Relaxed structures: Na2BaSiSe4

One point defect at a time was put into Na2BaSiSe4: Na vacancy; Se-on-Na antisite; Se-on-Si antisite. The perfect cell has 32 atoms. Its lattice was held, and the atoms relaxed.

Na2BaSiSe4 (I-42m), relaxed in r2SCAN+D4:
{"group": "I-42m", "cell": {"a": 7.398, "c": 8.117}, "sites": [["Ba", "2a", 0, 0, 0], ["Na", "4d", 0, 0.5, 0.25], ["Se", "8i", 0.1813, 0.1813, 0.6561], ["Si", "2b", 0, 0, 0.5]]}

A neutral Na vacancy in Na2BaSiSe4 (I-42m), 32-atom cell, relaxed in r2SCAN:
{"group": "I-4", "cell": {"a": 10.503, "c": 16.322}, "sites": [["Ba", "8g", 0.2375, 0.7406, 0.1231], ["Na", "2a", 0, 0, 0], ["Na", "2b", 0, 0, 0.5], ["Na", "2c", 0, 0.5, 0.25], ["Na", "4e", 0, 0, 0.2578], ["Na", "4f", 0, 0.5, 0.6145], ["Se", "8g", 0.064, 0.7474, 0.9525], ["Se", "8g", 0.0692, 0.2471, 0.2036], ["Se", "8g", 0.071, 0.2585, 0.7044], ["Se", "8g", 0.0757, 0.7451, 0.455], ["Si", "8g", 0.2459, 0.7501, 0.8753]]}

A neutral Na vacancy in Na2BaSiSe4 (I-42m), 32-atom cell, relaxed in PBEsol:
{"group": "I-4", "cell": {"a": 10.474, "c": 15.951}, "sites": [["Ba", "8g", 0.2379, 0.7407, 0.1235], ["Na", "2a", 0, 0, 0], ["Na", "2b", 0, 0, 0.5], ["Na", "2c", 0, 0.5, 0.25], ["Na", "4e", 0, 0, 0.2597], ["Na", "4f", 0, 0.5, 0.6159], ["Se", "8g", 0.0626, 0.7457, 0.9546], ["Se", "8g", 0.0672, 0.2464, 0.2042], ["Se", "8g", 0.0712, 0.2598, 0.7068], ["Se", "8g", 0.0746, 0.7437, 0.4566], ["Si", "8g", 0.2454, 0.7504, 0.8756]]}

A neutral Na vacancy in Na2BaSiSe4 (I-42m), 32-atom cell, relaxed in r2SCAN+D4:
{"group": "I-4", "cell": {"a": 10.462, "c": 16.233}, "sites": [["Ba", "8g", 0.2382, 0.741, 0.1233], ["Na", "2a", 0, 0, 0], ["Na", "2b", 0, 0, 0.5], ["Na", "2c", 0, 0.5, 0.25], ["Na", "4e", 0, 0, 0.2585], ["Na", "4f", 0, 0.5, 0.6145], ["Se", "8g", 0.0634, 0.7469, 0.953], ["Se", "8g", 0.0685, 0.2467, 0.2035], ["Se", "8g", 0.0702, 0.2589, 0.7045], ["Se", "8g", 0.0745, 0.7448, 0.4549], ["Si", "8g", 0.2459, 0.7501, 0.8755]]}

A neutral Se-on-Na antisite in Na2BaSiSe4 (I-42m), 32-atom cell, spin-polarized, relaxed in r2SCAN:
{"group": "I-4", "cell": {"a": 10.503, "c": 16.322}, "sites": [["Ba", "8g", 0.243, 0.2526, 0.3753], ["Na", "2a", 0, 0, 0], ["Na", "2b", 0, 0, 0.5], ["Na", "2c", 0, 0.5, 0.25], ["Na", "4e", 0, 0, 0.2337], ["Na", "4f", 0, 0.5, 0.5507], ["Se", "2d", 0, 0.5, 0.75], ["Se", "8g", 0.0643, 0.252, 0.2038], ["Se", "8g", 0.0673, 0.7417, 0.4559], ["Se", "8g", 0.0731, 0.7562, 0.9521], ["Se", "8g", 0.0782, 0.2409, 0.7047], ["Si", "8g", 0.2416, 0.2543, 0.1239]]}

A neutral Se-on-Na antisite in Na2BaSiSe4 (I-42m), 32-atom cell, spin-polarized, relaxed in PBEsol:
{"group": "I-4", "cell": {"a": 10.474, "c": 15.951}, "sites": [["Ba", "8g", 0.2417, 0.2533, 0.3761], ["Na", "2a", 0, 0, 0], ["Na", "2b", 0, 0, 0.5], ["Na", "2c", 0, 0.5, 0.25], ["Na", "4e", 0, 0, 0.2359], ["Na", "4f", 0, 0.5, 0.5533], ["Se", "2d", 0, 0.5, 0.75], ["Se", "8g", 0.0621, 0.2511, 0.2055], ["Se", "8g", 0.0668, 0.742, 0.4564], ["Se", "8g", 0.0714, 0.7557, 0.9536], ["Se", "8g", 0.0782, 0.2452, 0.7078], ["Si", "8g", 0.2413, 0.2531, 0.1245]]}

A neutral Se-on-Na antisite in Na2BaSiSe4 (I-42m), 32-atom cell, spin-polarized, relaxed in r2SCAN+D4:
{"group": "I-4", "cell": {"a": 10.462, "c": 16.233}, "sites": [["Ba", "8g", 0.2431, 0.2521, 0.3752], ["Na", "2a", 0, 0, 0], ["Na", "2b", 0, 0, 0.5], ["Na", "2c", 0, 0.5, 0.25], ["Na", "4e", 0, 0, 0.2319], ["Na", "4f", 0, 0.5, 0.5512], ["Se", "2d", 0, 0.5, 0.75], ["Se", "8g", 0.0638, 0.2522, 0.204], ["Se", "8g", 0.0662, 0.7412, 0.4562], ["Se", "8g", 0.0724, 0.7563, 0.9521], ["Se", "8g", 0.077, 0.2402, 0.7044], ["Si", "8g", 0.2417, 0.2547, 0.1238]]}

A neutral Se-on-Si antisite in Na2BaSiSe4 (I-42m), 32-atom cell, relaxed in r2SCAN:
{"group": "I-4m2", "cell": {"a": 10.503, "c": 16.322}, "sites": [["Ba", "4e", 0, 0, 0.25], ["Ba", "4f", 0, 0.5, 0.0011], ["Na", "16j", 0.2463, 0.2487, 0.8727], ["Se", "2b", 0, 0, 0.5], ["Se", "8i", 0, 0.1801, 0.9221], ["Se", "8i", 0, 0.1991, 0.4136], ["Se", "8i", 0, 0.319, 0.1725], ["Se", "8i", 0, 0.3194, 0.6721], ["Si", "2a", 0, 0, 0], ["Si", "2c", 0, 0.5, 0.25], ["Si", "2d", 0, 0.5, 0.75]]}

A neutral Se-on-Si antisite in Na2BaSiSe4 (I-42m), 32-atom cell, relaxed in PBEsol:
{"group": "I-4m2", "cell": {"a": 10.474, "c": 15.951}, "sites": [["Ba", "4e", 0, 0, 0.2503], ["Ba", "4f", 0, 0.5, 0.0011], ["Na", "16j", 0.2464, 0.249, 0.8729], ["Se", "2b", 0, 0, 0.5], ["Se", "8i", 0, 0.1811, 0.9206], ["Se", "8i", 0, 0.2, 0.4125], ["Se", "8i", 0, 0.318, 0.171], ["Se", "8i", 0, 0.3183, 0.6707], ["Si", "2a", 0, 0, 0], ["Si", "2c", 0, 0.5, 0.25], ["Si", "2d", 0, 0.5, 0.75]]}

A neutral Se-on-Si antisite in Na2BaSiSe4 (I-42m), 32-atom cell, relaxed in r2SCAN+D4:
{"group": "I-4m2", "cell": {"a": 10.462, "c": 16.233}, "sites": [["Ba", "4e", 0, 0, 0.25], ["Ba", "4f", 0, 0.5, 0.001], ["Na", "16j", 0.2463, 0.2488, 0.8728], ["Se", "2b", 0, 0, 0.5], ["Se", "8i", 0, 0.1809, 0.9221], ["Se", "8i", 0, 0.2001, 0.4137], ["Se", "8i", 0, 0.3181, 0.1725], ["Se", "8i", 0, 0.3185, 0.6721], ["Si", "2a", 0, 0, 0], ["Si", "2c", 0, 0.5, 0.25], ["Si", "2d", 0, 0.5, 0.75]]}
